Relaxed structures: P4/mmm FeNi(101) on R-3m GeSb2Te4(0001)

3 cells of FeNi(101) on 2 of GeSb2Te4(0001), with [10-1] along [1-210]; the film is strained by −1.5% and −1.6% in the plane and +1.7% along its normal. The learned potential PET-MAD placed the film on the substrate, for up to three pairs of terminations. DFT then relaxed up to 6 Å on each side of the interface, with the rest of the substrate held and the rest of the film rigid, and the same atoms of each slab alone.

The strained slab of P4/mmm FeNi(101) alone (18 Fe and 18 Ni atoms), relaxed in r2SCAN+rVV10:
36
Lattice="4.2598 0 0 0 7.3783 0 0 0 24" pbc="T T F"
Fe 1.577 0.003 6.831
Fe 1.577 2.463 6.831
Fe 1.577 4.922 6.831
Ni 3.691 1.233 6.941
Ni 3.691 3.692 6.941
Ni 3.691 6.152 6.941
Fe 0 0.003 8.95
Ni 2.118 1.233 8.9
Fe 0 2.463 8.95
Ni 2.118 3.692 8.9
Fe 0 4.922 8.95
Ni 2.118 6.152 8.9
Fe 2.816 0.003 10.99
Ni 0.696 1.233 10.99
Fe 2.816 2.462 10.99
Ni 0.696 3.692 10.99
Fe 2.816 4.922 10.99
Ni 0.696 6.152 10.99
Fe 1.424 0.003 13.038
Ni 3.554 1.233 13.038
Fe 1.424 2.462 13.038
Ni 3.554 3.692 13.038
Fe 1.424 4.922 13.038
Ni 3.554 6.152 13.038
Fe 0.006 0.003 15.113
Ni 2.136 1.233 15.113
Fe 0.006 2.462 15.113
Ni 2.136 3.692 15.113
Fe 0.006 4.922 15.113
Ni 2.136 6.152 15.113
Fe 2.847 0.003 17.188
Ni 0.717 1.233 17.188
Fe 2.847 2.462 17.188
Ni 0.717 3.692 17.188
Fe 2.847 4.922 17.188
Ni 0.717 6.152 17.188
